Relaxed structures from a DFT study of a vacancy of O next to a vacancy of O in Al2O3 (C2/m)

They can include metastable forms and reference structures, such as a clean host or a free molecule. Learned potentials proposed many of the starting structures, and made any amorphous part.

A periodic cell (Al76O112, charge +2), relaxed in HSE06:
188
Lattice="1.3653 11.6324 -5.4461 -10.4372 5.8162 -5.4461 3.1706 7.2702 10.8922" pbc="T T T"
Al -8.379 14.542 -9.279
Al -8.407 17.451 -9.282
O -7.987 11.621 -7.576
O -7.988 14.535 -7.573
O -8.027 17.452 -7.569
Al -5.199 13.037 -7.052
Al -5.193 15.971 -7.041
O -4.293 11.543 -6.788
O -4.272 14.505 -6.758
Al -8.321 10.178 -6.435
Al -8.312 13.08 -6.443
Al -2.437 14.524 -6.446
Al -8.311 15.984 -6.441
O -6.496 10.158 -5.802
O -0.602 11.607 -5.833
O -6.486 13.072 -5.803
O -6.492 15.999 -5.801
O -6.502 18.909 -5.795
O -8.506 8.726 -5.067
O -2.574 10.128 -5.119
O -8.478 11.622 -5.079
O -2.591 13.061 -5.083
O -8.475 14.537 -5.083
O -2.585 15.983 -5.074
Al -0.715 10.179 -4.456
Al -6.643 11.631 -4.46
Al -0.76 13.081 -4.47
Al -6.665 5.821 -4.414
Al -6.721 8.72 -4.409
Al -6.647 14.537 -4.446
Al -6.653 17.449 -4.439
Al -6.654 20.361 -4.445
O -4.783 8.648 -4.283
O 1.108 10.173 -4.124
O -4.796 11.62 -4.127
O 1.073 13.076 -4.123
O -4.806 14.538 -4.101
O -4.807 17.449 -4.106
Al -3.887 10.148 -3.893
Al -3.814 7.245 -3.78
Al -3.873 13.082 -3.824
Al -3.871 15.992 -3.818
O -6.949 4.366 -3.306
O -6.977 7.272 -3.274
O -1.055 8.711 -3.337
O -6.933 10.172 -3.306
O -1.071 11.617 -3.345
O -6.958 13.079 -3.314
O -1.076 14.532 -3.308
O -6.967 15.995 -3.31
O -6.965 18.911 -3.306
O -6.956 21.819 -3.31
O -3.508 10.127 -2.182
O -3.471 18.93 -2.151
O -3.488 4.351 -2.131
O -3.457 7.259 -2.102
O -3.476 13.085 -2.101
O -3.474 15.987 -2.094
Al -0.615 11.605 -1.668
Al -0.661 5.807 -1.617
Al -6.566 7.255 -1.577
Al -0.654 8.706 -1.622
Al -6.563 10.17 -1.594
Al -6.573 13.085 -1.609
Al -0.66 14.545 -1.611
Al -6.572 15.996 -1.607
Al -6.548 18.912 -1.608
Al -6.483 21.823 -1.627
O 0.278 4.355 -1.334
O -5.626 5.802 -1.309
O 0.282 7.256 -1.334
O -5.623 8.713 -1.327
O 0.288 10.155 -1.338
O -5.628 11.632 -1.313
O 0.249 13.081 -1.298
O -5.637 14.54 -1.297
O 0.246 16.009 -1.294
O -5.624 17.447 -1.312
O -5.596 20.355 -1.324
Al -3.806 11.574 -1.065
Al -3.791 5.792 -0.978
Al -3.79 8.705 -0.987
Al 2.112 13.084 -0.987
Al -3.82 14.538 -0.964
Al -3.8 17.5 -1.048
Al -3.764 20.383 -1.009
O -1.952 11.576 -0.458
O -1.946 17.502 -0.452
O -1.967 2.892 -0.369
O -1.958 5.803 -0.376
O -1.953 8.719 -0.376
O -7.868 10.179 -0.365
O -7.871 13.087 -0.37
O -1.931 14.541 -0.259
O -3.935 10.187 0.343
O -3.927 18.898 0.349
O -3.944 7.271 0.363
O 1.944 11.645 0.373
O -3.886 13.135 0.428
O 1.935 14.547 0.379
O -3.89 15.95 0.434
O -3.926 21.824 0.357
Al -2.054 12.896 0.777
Al -2.062 16.188 0.782
Al -2.121 4.353 0.984
Al -2.109 7.261 0.979
Al -2.11 10.126 0.989
Al -8.022 11.639 0.993
Al -2.111 18.968 0.984
O -0.29 4.363 1.323
O -0.274 7.273 1.312
O -6.174 8.739 1.31
O -0.278 10.183 1.302
O -6.17 11.644 1.312
O -0.329 13.105 1.344
O -6.179 14.546 1.32
O -6.169 17.454 1.317
O -0.278 18.901 1.303
O -6.141 20.353 1.323
O -0.347 15.977 1.36
Al 0.63 2.904 1.616
Al 0.658 5.815 1.6
Al -5.244 7.281 1.594
Al 0.665 8.726 1.6
Al -5.233 10.19 1.598
Al 0.651 11.635 1.607
Al -5.244 13.093 1.62
Al 0.644 14.545 1.607
Al -5.25 15.999 1.626
Al 0.64 17.445 1.596
Al -5.212 18.897 1.611
O -2.431 5.815 2.104
O -2.429 8.72 2.125
O -2.401 11.658 2.079
O -2.408 17.447 2.064
O -2.425 20.369 2.13
O 1.027 2.91 3.325
O 1.037 5.82 3.315
O 1.054 8.75 3.309
O -4.82 10.203 3.303
O 1.041 11.669 3.308
O -4.787 13.115 3.31
O 1.036 14.583 3.316
O -4.805 15.984 3.32
O 1.011 17.409 3.306
O 1.037 20.332 3.314
Al -1.984 5.857 3.778
Al -2.016 8.777 3.83
Al -2.043 11.734 3.809
Al -2.059 17.327 3.788
O -1.085 7.313 4.112
O -1.109 10.256 4.099
O -6.958 11.66 4.113
O -1.117 13.218 4.091
O -6.986 14.544 4.117
Al 0.748 7.291 4.439
Al 0.732 10.2 4.443
Al 0.756 13.095 4.442
Al 0.719 18.89 4.443
Al 0.742 4.37 4.453
Al -5.125 11.655 4.453
Al -5.146 14.543 4.458
Al -1.762 14.815 4.454
Al 0.938 16.01 4.46
O -3.312 8.746 5.075
O 2.568 10.2 5.077
O -3.308 11.666 5.083
O 2.581 13.116 5.074
O 2.657 15.992 5.075
O -3.346 14.545 5.174
O 0.572 5.805 5.816
O 0.584 8.739 5.801
O 0.582 11.664 5.798
O -5.31 13.092 5.816
O 0.563 14.577 5.766
Al 2.411 8.73 6.438
Al -3.468 10.199 6.44
Al 2.42 11.632 6.437
Al 2.48 14.529 6.448
O -1.634 10.177 6.758
O -1.619 13.107 6.754
Al -0.703 8.723 7.049
Al -0.706 11.628 7.053
O 2.096 7.273 7.572
O 2.098 10.185 7.572
O 2.096 13.096 7.563
Al 2.511 7.278 9.275
Al 2.504 10.176 9.279

A periodic cell (Al76O112), relaxed in HSE06:
188
Lattice="1.3653 11.6324 -5.4461 -10.4372 5.8162 -5.4461 3.1706 7.2702 10.8922" pbc="T T T"
Al -8.401 14.541 -9.279
Al -8.402 17.454 -9.281
O -8.011 11.631 -7.578
O -8.009 14.54 -7.573
O -8.01 17.454 -7.573
Al -5.197 13.033 -7.051
Al -5.194 15.972 -7.055
O -4.273 11.571 -6.755
O -4.271 14.507 -6.765
Al -8.312 10.178 -6.442
Al -8.322 13.084 -6.439
Al -2.43 14.523 -6.445
Al -8.322 15.998 -6.439
O -6.488 10.175 -5.807
O -0.597 11.614 -5.819
O -6.494 13.079 -5.809
O -6.491 15.992 -5.812
O -6.491 18.905 -5.812
O -8.484 8.723 -5.08
O -2.58 10.152 -5.084
O -8.483 11.63 -5.081
O -2.581 13.076 -5.078
O -8.483 14.542 -5.081
O -2.582 15.99 -5.078
Al -6.64 5.815 -4.456
Al -6.653 8.72 -4.461
Al -6.646 11.623 -4.458
Al -0.751 13.086 -4.455
Al -6.652 14.536 -4.453
Al -6.652 17.45 -4.454
Al -6.662 20.356 -4.451
Al -0.732 10.182 -4.447
O -4.796 8.718 -4.169
O 1.102 10.18 -4.124
O -4.804 11.63 -4.118
O 1.089 13.085 -4.128
O -4.81 14.539 -4.121
O -4.81 17.45 -4.122
Al -3.876 7.259 -3.836
Al -3.875 10.174 -3.835
Al -3.875 13.086 -3.833
Al -3.878 15.995 -3.836
O -6.951 4.351 -3.318
O -6.949 7.267 -3.316
O -1.05 8.724 -3.321
O -6.952 10.171 -3.315
O -1.064 11.629 -3.321
O -6.963 13.08 -3.319
O -1.06 14.544 -3.317
O -6.965 15.994 -3.32
O -6.963 18.903 -3.315
O -6.957 21.81 -3.31
O -3.482 4.347 -2.126
O -3.479 7.267 -2.13
O -3.476 10.174 -2.13
O -3.473 13.089 -2.126
O -3.487 15.994 -2.126
O -3.469 18.899 -2.128
Al -0.661 5.813 -1.611
Al -6.56 7.261 -1.608
Al -0.658 8.724 -1.611
Al -6.559 10.174 -1.608
Al -0.662 11.632 -1.613
Al -6.572 13.081 -1.612
Al -0.662 14.544 -1.611
Al -6.573 15.993 -1.614
Al -0.66 17.459 -1.611
Al -6.567 18.903 -1.611
Al -6.53 21.809 -1.614
O 0.274 4.36 -1.323
O -5.629 5.802 -1.317
O 0.273 7.268 -1.324
O -5.623 8.718 -1.322
O 0.274 10.179 -1.325
O -5.626 11.633 -1.318
O 0.267 13.088 -1.329
O -5.639 14.538 -1.323
O 0.26 16 -1.277
O -5.637 17.448 -1.321
O -5.615 20.347 -1.317
Al -3.79 5.808 -0.996
Al -3.785 8.722 -0.991
Al -3.786 11.632 -0.991
Al 2.109 13.095 -0.988
Al -3.804 14.536 -1
Al -3.801 17.452 -1.001
Al -3.775 20.355 -0.991
O -1.96 2.898 -0.37
O -1.959 5.814 -0.369
O -1.955 8.728 -0.369
O -7.855 10.179 -0.366
O -1.955 11.642 -0.368
O -7.864 13.087 -0.368
O -1.956 14.566 -0.363
O -1.955 17.424 -0.362
O -3.943 7.272 0.369
O -3.942 10.187 0.369
O 1.957 11.639 0.363
O -3.94 13.104 0.373
O 1.951 14.543 0.361
O -3.974 15.995 0.369
O -3.934 18.885 0.372
O -3.936 21.802 0.37
Al -2.117 4.364 0.991
Al -2.112 7.278 0.996
Al -2.107 10.196 0.998
Al -8.03 11.633 0.997
Al -2.097 13.103 1.001
Al -2.189 15.995 0.973
Al -2.095 18.888 1.002
O -0.279 4.367 1.322
O -0.272 7.284 1.317
O -6.176 8.726 1.323
O -0.266 10.211 1.318
O -6.179 11.633 1.321
O -0.264 13.147 1.308
O -6.188 14.536 1.318
O -6.187 17.457 1.317
O -0.264 18.839 1.311
O -6.166 20.357 1.32
Al 0.657 2.912 1.607
Al 0.659 5.824 1.608
Al -5.241 7.273 1.61
Al 0.658 8.746 1.609
Al -5.242 10.181 1.61
Al 0.661 11.685 1.605
Al -5.245 13.087 1.609
Al 0.591 14.689 1.585
Al -5.273 15.996 1.614
Al 0.591 17.297 1.587
Al -5.236 18.901 1.611
O -2.422 5.818 2.13
O -2.419 8.739 2.126
O -2.414 11.657 2.128
O -2.364 14.574 2.124
O -2.365 17.416 2.125
O -2.413 20.334 2.13
O 1.05 2.915 3.315
O 1.048 5.818 3.316
O 1.049 8.735 3.317
O -4.838 10.177 3.317
O 1.047 11.655 3.315
O -4.836 13.087 3.312
O 0.999 14.573 3.321
O -4.846 15.995 3.31
O 0.998 17.414 3.322
O 1.048 20.332 3.317
Al -2.023 8.751 3.834
Al -2.025 11.688 3.838
Al -1.957 14.692 3.859
Al -1.957 17.299 3.86
O -1.101 7.286 4.119
O -1.101 10.214 4.123
O -6.98 11.636 4.128
O -1.102 13.149 4.135
O -6.989 14.539 4.125
Al 0.738 10.191 4.446
Al 0.729 13.1 4.444
Al -5.138 14.539 4.449
Al 0.732 18.886 4.445
Al 0.752 4.366 4.461
Al 0.738 7.271 4.456
Al -5.14 11.636 4.453
Al 0.824 15.993 4.473
O -3.316 8.717 5.081
O 2.57 10.186 5.076
O -3.317 11.634 5.082
O 2.568 13.104 5.074
O -3.315 14.541 5.084
O 2.608 15.993 5.077
O 0.584 5.815 5.808
O 0.586 8.722 5.81
O 0.585 11.639 5.811
O -5.304 13.085 5.814
O 0.589 14.565 5.808
Al 2.409 8.72 6.439
Al -3.469 10.165 6.446
Al 2.409 11.634 6.437
Al 2.435 14.536 6.447
O -1.631 10.142 6.769
O -1.63 13.07 6.773
Al -0.706 8.668 7.054
Al -0.708 11.605 7.058
O 2.105 7.269 7.58
O 2.107 10.179 7.575
O 2.103 13.09 7.574
Al 2.514 7.269 9.283
Al 2.511 10.175 9.282

A periodic cell (Al76O112, charge -1, net moment 1 μB), relaxed in HSE06:
188
Lattice="1.3653 11.6324 -5.4461 -10.4372 5.8162 -5.4461 3.1706 7.2702 10.8922" pbc="T T T"
Al -8.41 14.543 -9.283
Al -8.411 17.45 -9.279
O -8.03 11.64 -7.573
O -8.02 14.544 -7.575
O -8.019 17.453 -7.571
Al -5.198 13.027 -7.058
Al -5.193 15.97 -7.062
O -4.291 11.551 -6.772
O -4.271 14.505 -6.768
Al -8.33 10.185 -6.428
Al -8.33 13.09 -6.435
Al -2.429 14.528 -6.439
Al -8.326 16.001 -6.439
O -6.536 10.226 -5.774
O -0.596 11.628 -5.809
O -6.498 13.088 -5.813
O -6.489 15.989 -5.817
O -6.488 18.897 -5.82
O -8.491 8.722 -5.071
O -2.584 10.176 -5.084
O -8.505 11.653 -5.069
O -2.587 13.08 -5.077
O -8.484 14.545 -5.078
O -2.578 15.986 -5.08
Al -6.639 5.828 -4.468
Al -6.653 8.718 -4.473
Al -0.755 10.179 -4.459
Al -6.659 11.624 -4.453
Al -6.649 14.534 -4.457
Al -6.64 17.44 -4.462
Al -6.662 20.354 -4.457
Al -0.752 13.084 -4.448
O -4.789 8.715 -4.181
O 1.087 10.179 -4.128
O -4.813 11.635 -4.118
O 1.087 13.086 -4.119
O -4.808 14.538 -4.125
O -4.798 17.441 -4.137
Al -3.865 7.255 -3.85
Al -3.882 10.178 -3.846
Al -3.878 13.084 -3.83
Al -3.871 15.99 -3.835
O -6.956 4.362 -3.321
O -6.954 7.272 -3.313
O -1.057 8.723 -3.327
O -6.956 10.168 -3.308
O -1.067 11.629 -3.316
O -6.962 13.084 -3.315
O -1.058 14.54 -3.307
O -6.952 15.988 -3.32
O -6.914 18.886 -3.331
O -6.955 21.815 -3.32
O -3.478 4.35 -2.127
O -3.48 7.268 -2.136
O -3.484 10.174 -2.137
O -3.476 13.086 -2.127
O -3.477 15.993 -2.131
O -3.478 18.904 -2.137
Al -0.659 5.816 -1.608
Al -6.559 7.259 -1.613
Al -0.666 8.728 -1.617
Al -6.561 10.172 -1.606
Al -0.664 11.636 -1.608
Al -6.559 13.083 -1.61
Al -0.655 14.547 -1.591
Al -6.56 15.992 -1.611
Al -0.661 17.464 -1.615
Al -6.56 18.9 -1.621
Al -6.564 21.805 -1.616
O 0.267 4.363 -1.307
O -5.627 5.8 -1.322
O 0.265 7.276 -1.321
O -5.624 8.717 -1.324
O 0.27 10.179 -1.324
O -5.626 11.629 -1.318
O 0.27 13.085 -1.32
O -5.625 14.537 -1.322
O 0.269 16.01 -1.318
O -5.626 17.445 -1.323
O -5.627 20.355 -1.325
Al -3.788 5.811 -0.999
Al -3.787 8.724 -0.998
Al -3.783 11.635 -0.99
Al 2.104 13.098 -0.97
Al -3.78 14.543 -0.986
Al -3.782 17.447 -0.993
Al -3.788 20.356 -0.997
O -1.958 2.9 -0.365
O -1.96 5.816 -0.37
O -1.959 8.726 -0.373
O -7.855 10.184 -0.365
O -1.958 11.628 -0.369
O -7.856 13.088 -0.368
O -1.961 14.547 -0.371
O -1.954 17.455 -0.383
O -3.946 7.271 0.363
O -3.944 10.181 0.365
O 1.963 11.628 0.369
O -3.94 13.09 0.368
O 1.957 14.543 0.386
O -3.943 15.996 0.363
O -3.95 18.914 0.353
O -3.945 21.813 0.367
Al -2.116 4.359 0.998
Al -2.117 7.28 0.992
Al -2.109 10.199 0.998
Al -8.012 11.636 0.992
Al -2.095 13.114 1.021
Al -2.096 15.99 1.017
Al -2.109 18.907 0.984
O -0.279 4.364 1.327
O -0.28 7.283 1.324
O -6.174 8.73 1.312
O -0.268 10.197 1.319
O -6.171 11.637 1.319
O -0.269 13.108 1.331
O -6.166 14.543 1.321
O -6.169 17.449 1.316
O -0.266 18.896 1.306
O -6.172 20.359 1.315
O -0.251 15.962 1.351
Al 0.658 2.909 1.62
Al 0.648 5.824 1.622
Al -5.247 7.272 1.605
Al 0.657 8.739 1.613
Al -5.24 10.181 1.609
Al 0.668 11.663 1.619
Al -5.23 13.089 1.613
Al -5.229 15.997 1.613
Al 0.654 17.43 1.608
Al -5.235 18.903 1.608
Al 0.731 14.518 1.847
O -2.426 5.823 2.123
O -2.424 8.738 2.125
O -2.427 11.645 2.132
O -2.403 14.547 2.138
O -2.433 17.481 2.087
O -2.422 20.358 2.124
O 1.05 2.911 3.327
O 1.05 5.816 3.326
O 1.052 8.725 3.321
O -4.847 10.179 3.317
O 1.064 11.602 3.326
O -4.851 13.081 3.32
O -4.868 16.005 3.325
O 1.078 17.47 3.308
O 1.044 20.345 3.322
Al -2.026 8.758 3.833
Al -2.02 11.71 3.837
Al -2.069 17.296 3.825
Al -1.886 14.789 3.855
O -1.097 7.292 4.117
O -1.103 10.22 4.126
O -6.999 11.627 4.129
O -1.08 13.162 4.125
O -6.988 14.533 4.134
Al 0.747 13.097 4.418
Al 0.727 15.987 4.417
Al 0.719 18.887 4.449
Al 0.736 4.354 4.48
Al 0.744 7.27 4.454
Al 0.739 10.178 4.462
Al -5.152 11.635 4.455
Al -5.121 14.54 4.45
O -3.322 8.732 5.074
O 2.586 10.171 5.084
O -3.32 11.638 5.079
O 2.583 13.084 5.065
O -3.308 14.53 5.101
O 2.564 15.973 5.054
O 0.593 5.824 5.815
O 0.592 8.725 5.816
O 0.599 11.62 5.817
O -5.314 13.081 5.817
O 0.628 14.489 5.834
Al 2.431 8.725 6.442
Al -3.476 10.182 6.439
Al 2.424 11.625 6.439
Al 2.427 14.53 6.436
O -1.634 10.17 6.768
O -1.632 13.073 6.775
Al -0.704 8.713 7.058
Al -0.697 11.622 7.055
O 2.119 7.273 7.576
O 2.117 10.174 7.582
O 2.129 13.076 7.577
Al 2.509 7.269 9.286
Al 2.519 10.171 9.289

A periodic cell (Al76O112, charge +2), relaxed in DD-r2SCAN (33.2% exact exchange):
188
Lattice="1.3586 11.5454 -5.41 -10.3475 5.7727 -5.41 3.1359 7.2159 10.82" pbc="T T T"
Al -8.301 14.433 -9.216
Al -8.328 17.319 -9.219
O -7.911 11.533 -7.525
O -7.913 14.426 -7.522
O -7.95 17.321 -7.519
Al -5.153 12.939 -7.004
Al -5.147 15.851 -6.992
O -4.23 14.396 -6.714
Al -8.247 10.102 -6.39
Al -8.238 12.982 -6.398
Al -2.41 14.415 -6.402
Al -8.237 15.864 -6.396
O -6.436 10.081 -5.761
O -0.591 11.52 -5.79
O -6.427 12.975 -5.761
O -6.433 15.879 -5.759
O -6.443 18.767 -5.753
O -2.551 10.052 -5.086
O -2.567 12.963 -5.05
O -8.403 14.428 -5.05
O -8.433 8.661 -5.034
O -8.406 11.534 -5.047
O -2.561 15.863 -5.041
Al -6.608 5.777 -4.383
Al -6.661 8.656 -4.377
Al -0.708 10.102 -4.425
Al -6.586 11.543 -4.429
Al -0.751 12.983 -4.439
Al -6.59 14.428 -4.416
Al -6.596 17.317 -4.409
Al -6.598 20.208 -4.415
O -4.742 8.584 -4.245
O 1.1 10.096 -4.094
O -4.755 11.533 -4.096
O 1.066 12.977 -4.093
O -4.764 14.429 -4.07
O -4.765 17.317 -4.075
Al -3.849 10.072 -3.864
Al -3.775 7.192 -3.752
Al -3.835 12.984 -3.797
Al -3.833 15.872 -3.791
O -6.894 4.333 -3.282
O -6.922 7.217 -3.251
O -1.05 8.646 -3.313
O -6.879 10.097 -3.282
O -1.065 11.53 -3.32
O -6.903 12.981 -3.29
O -1.07 14.422 -3.285
O -6.912 15.875 -3.287
O -6.911 18.769 -3.282
O -6.902 21.655 -3.286
O -3.472 10.052 -2.164
O -3.453 4.319 -2.116
O -3.422 7.205 -2.086
O -3.44 12.987 -2.086
O -3.438 15.867 -2.079
O -3.436 18.787 -2.135
Al -0.613 11.518 -1.654
Al -0.658 5.763 -1.605
Al -6.514 7.201 -1.566
Al -0.651 8.64 -1.61
Al -6.511 10.094 -1.582
Al -6.521 12.987 -1.597
Al -0.658 14.436 -1.598
Al -6.521 15.875 -1.595
Al -6.497 18.769 -1.596
Al -6.433 21.659 -1.614
O 0.277 4.322 -1.326
O -5.578 5.758 -1.301
O 0.281 7.201 -1.326
O -5.575 8.648 -1.318
O 0.287 10.079 -1.33
O -5.58 11.545 -1.304
O 0.248 12.983 -1.29
O -5.589 14.431 -1.289
O 0.246 15.888 -1.288
O -5.576 17.316 -1.303
O -5.548 20.202 -1.316
Al -3.772 11.488 -1.054
Al -3.759 5.749 -0.969
Al -3.757 8.64 -0.978
Al 2.096 12.986 -0.98
Al -3.785 14.429 -0.957
Al -3.766 17.368 -1.038
Al -3.732 20.229 -1
O -1.949 2.87 -0.363
O -1.94 5.759 -0.37
O -1.936 8.653 -0.37
O -7.802 10.103 -0.359
O -1.934 11.489 -0.449
O -7.805 12.989 -0.364
O -1.928 17.371 -0.444
O -1.915 14.432 -0.253
O -3.905 10.11 0.341
O -3.897 18.758 0.346
O -3.913 7.216 0.36
O 1.927 11.557 0.369
O -3.857 13.034 0.425
O 1.918 14.438 0.375
O -3.86 15.832 0.43
O -3.896 21.66 0.354
Al -2.038 12.801 0.777
Al -2.046 16.066 0.781
Al -2.105 4.32 0.978
Al -2.094 7.205 0.974
Al -2.095 10.05 0.983
Al -7.959 11.551 0.987
Al -2.095 18.826 0.978
O -0.289 4.33 1.317
O -0.273 7.217 1.306
O -6.125 8.673 1.305
O -0.277 10.106 1.296
O -6.123 11.555 1.307
O -0.327 13.006 1.338
O -6.131 14.436 1.314
O -0.341 15.859 1.35
O -6.122 17.325 1.311
O -0.277 18.76 1.297
O -6.094 20.201 1.317
Al 0.627 2.882 1.606
Al 0.655 5.771 1.591
Al -5.2 7.226 1.586
Al 0.662 8.66 1.59
Al -5.189 10.112 1.589
Al 0.649 11.547 1.597
Al -5.201 12.994 1.61
Al 0.642 14.436 1.598
Al -5.207 15.88 1.615
Al 0.639 17.316 1.586
Al -5.168 18.756 1.601
O -2.417 5.771 2.092
O -2.415 8.654 2.112
O -2.387 11.569 2.068
O -2.394 17.319 2.051
O -2.411 20.216 2.117
O 1.022 2.888 3.303
O 1.032 5.776 3.293
O 1.047 8.683 3.288
O -4.779 10.126 3.282
O 1.036 11.579 3.287
O -4.746 13.016 3.288
O 1.03 14.472 3.294
O -4.765 15.865 3.298
O 1.006 17.279 3.285
O 1.031 20.18 3.293
Al -1.975 5.812 3.755
Al -2.006 8.709 3.805
Al -2.033 11.642 3.785
Al -2.05 17.199 3.763
O -1.078 7.257 4.084
O -1.102 10.177 4.071
O -6.904 11.572 4.084
O -1.11 13.113 4.064
O -6.931 14.435 4.089
O -1.116 18.672 4.076
Al 0.734 4.336 4.424
Al 0.74 7.235 4.411
Al 0.724 10.122 4.415
Al -5.086 11.567 4.425
Al 0.749 12.995 4.413
Al -5.106 14.434 4.43
Al -1.756 14.695 4.42
Al 0.927 15.89 4.431
Al 0.711 18.748 4.415
O -3.287 8.679 5.045
O 2.544 10.123 5.047
O 2.556 13.017 5.043
O 2.631 15.871 5.045
O -3.284 11.577 5.053
O -3.322 14.434 5.143
O 0.55 14.469 5.725
O 0.563 5.762 5.775
O 0.573 8.673 5.762
O 0.571 11.577 5.758
O -5.273 12.993 5.776
Al 2.384 8.665 6.396
Al -3.446 10.122 6.399
Al 2.393 11.545 6.395
Al 2.452 14.42 6.405
O -1.627 10.102 6.717
O -1.611 13.01 6.712
Al -0.7 8.658 7.004
Al -0.703 11.542 7.007
O 2.068 7.218 7.523
O 2.07 10.108 7.523
O 2.067 12.998 7.515
Al 2.48 7.223 9.215
Al 2.473 10.099 9.219

A periodic cell (Al76O112), relaxed in DD-r2SCAN (33.2% exact exchange):
188
Lattice="1.3586 11.5454 -5.41 -10.3475 5.7727 -5.41 3.1359 7.2159 10.82" pbc="T T T"
Al -8.322 14.433 -9.217
Al -8.323 17.323 -9.218
O -7.935 11.545 -7.527
O -7.933 14.432 -7.522
O -7.935 17.323 -7.523
Al -5.153 12.937 -7.004
Al -5.15 15.853 -7.008
O -4.231 11.486 -6.713
O -4.23 14.399 -6.721
Al -8.238 10.102 -6.398
Al -8.248 12.987 -6.395
Al -2.404 14.415 -6.401
Al -8.248 15.879 -6.396
O -6.429 10.1 -5.767
O -0.586 11.528 -5.778
O -6.435 12.981 -5.768
O -6.432 15.872 -5.771
O -6.432 18.763 -5.771
O -2.557 10.076 -5.052
O -8.411 8.658 -5.048
O -8.411 11.543 -5.049
O -2.557 12.978 -5.047
O -8.411 14.434 -5.049
O -2.558 15.87 -5.046
Al -6.584 5.771 -4.427
Al -6.597 8.655 -4.43
Al -0.725 10.106 -4.417
Al -6.589 11.536 -4.429
Al -0.742 12.988 -4.426
Al -6.595 14.427 -4.424
Al -6.595 17.32 -4.424
Al -6.605 20.204 -4.421
O -4.756 8.653 -4.132
O 1.095 10.104 -4.094
O -4.762 11.543 -4.088
O 1.083 12.988 -4.099
O -4.769 14.43 -4.092
O -4.768 17.32 -4.092
Al -3.838 7.205 -3.809
Al -3.837 10.098 -3.808
Al -3.837 12.988 -3.807
Al -3.84 15.875 -3.81
O -6.896 4.319 -3.295
O -6.896 7.213 -3.293
O -1.044 8.659 -3.297
O -6.898 10.096 -3.292
O -1.058 11.543 -3.298
O -6.908 12.983 -3.296
O -1.054 14.435 -3.295
O -6.91 15.874 -3.297
O -6.908 18.762 -3.292
O -6.903 21.647 -3.287
O -3.448 4.315 -2.113
O -3.444 7.213 -2.115
O -3.441 10.099 -2.114
O -3.438 12.991 -2.111
O -3.451 15.874 -2.112
O -3.435 18.757 -2.114
Al -0.657 5.77 -1.6
Al -6.509 7.207 -1.597
Al -0.655 8.659 -1.599
Al -6.508 10.098 -1.596
Al -0.659 11.546 -1.602
Al -6.52 12.983 -1.601
Al -0.659 14.436 -1.601
Al -6.521 15.874 -1.602
Al -0.658 17.328 -1.601
Al -6.516 18.762 -1.6
Al -6.48 21.646 -1.602
O 0.274 4.328 -1.316
O -5.582 5.759 -1.31
O 0.273 7.214 -1.317
O -5.576 8.654 -1.314
O 0.273 10.103 -1.318
O -5.578 11.546 -1.311
O 0.267 12.991 -1.321
O -5.59 14.429 -1.315
O 0.26 15.881 -1.277
O -5.588 17.317 -1.313
O -5.569 20.195 -1.31
Al -3.757 5.764 -0.988
Al -3.752 8.657 -0.983
Al -3.753 11.546 -0.983
Al 2.094 12.997 -0.981
Al -3.77 14.428 -0.992
Al -3.767 17.321 -0.993
Al -3.743 20.202 -0.984
O -1.943 2.877 -0.365
O -1.942 5.77 -0.364
O -1.937 8.663 -0.363
O -7.79 10.103 -0.361
O -1.938 11.556 -0.362
O -7.799 12.99 -0.363
O -1.939 14.458 -0.357
O -1.937 17.293 -0.357
O -3.913 7.218 0.365
O -3.911 10.111 0.365
O 1.939 11.552 0.359
O -3.91 13.005 0.368
O 1.934 14.434 0.357
O -3.942 15.876 0.364
O -3.904 18.744 0.368
O -3.906 21.64 0.365
Al -2.102 4.331 0.984
Al -2.097 7.224 0.989
Al -2.092 10.119 0.992
Al -7.967 11.546 0.99
Al -2.084 13.004 0.995
Al -2.171 15.876 0.968
Al -2.082 18.748 0.996
O -0.278 4.334 1.315
O -0.272 7.229 1.311
O -6.128 8.66 1.316
O -0.266 10.134 1.312
O -6.131 11.546 1.314
O -0.264 13.048 1.303
O -6.139 14.428 1.311
O -6.139 17.327 1.311
O -0.264 18.7 1.306
O -6.119 20.205 1.314
Al 0.654 2.89 1.597
Al 0.655 5.781 1.597
Al -5.197 7.218 1.6
Al 0.654 8.681 1.599
Al -5.198 10.104 1.6
Al 0.657 11.597 1.595
Al -5.201 12.989 1.599
Al 0.591 14.576 1.576
Al -5.227 15.876 1.603
Al 0.591 17.172 1.577
Al -5.192 18.76 1.6
O -2.41 5.775 2.116
O -2.406 8.673 2.113
O -2.401 11.568 2.115
O -2.356 14.464 2.111
O -2.357 17.288 2.112
O -2.401 20.183 2.117
O 1.044 2.892 3.293
O 1.042 5.775 3.294
O 1.042 8.669 3.296
O -4.797 10.101 3.295
O 1.041 11.567 3.294
O -4.796 12.989 3.291
O 0.997 14.462 3.299
O -4.804 15.875 3.288
O 0.996 17.286 3.299
O 1.042 20.181 3.295
Al -2.014 8.685 3.809
Al -2.015 11.599 3.813
Al -1.95 14.578 3.833
Al -1.951 17.174 3.834
O -1.095 7.231 4.091
O -1.094 10.137 4.094
O -6.927 11.549 4.099
O -1.095 13.05 4.105
O -6.935 14.43 4.097
Al 0.743 4.333 4.43
Al 0.73 7.217 4.427
Al 0.73 10.114 4.418
Al -5.101 11.548 4.425
Al 0.722 13.002 4.415
Al -5.099 14.431 4.421
Al 0.811 15.874 4.443
Al 0.724 18.745 4.415
O -3.293 8.652 5.05
O 2.547 10.11 5.045
O 2.545 13.005 5.043
O 2.582 15.874 5.046
O -3.294 11.547 5.052
O -3.291 14.432 5.053
O 0.573 5.772 5.768
O 0.575 8.657 5.769
O 0.574 11.552 5.771
O -5.267 12.987 5.773
O 0.578 14.456 5.768
Al 2.383 8.656 6.396
Al -3.448 10.09 6.403
Al 2.384 11.547 6.394
Al 2.408 14.428 6.404
O -1.624 10.067 6.726
O -1.624 12.973 6.73
Al -0.703 8.605 7.007
Al -0.705 11.519 7.012
O 2.078 7.215 7.53
O 2.079 10.103 7.525
O 2.075 12.992 7.525
Al 2.483 7.215 9.222
Al 2.48 10.1 9.221
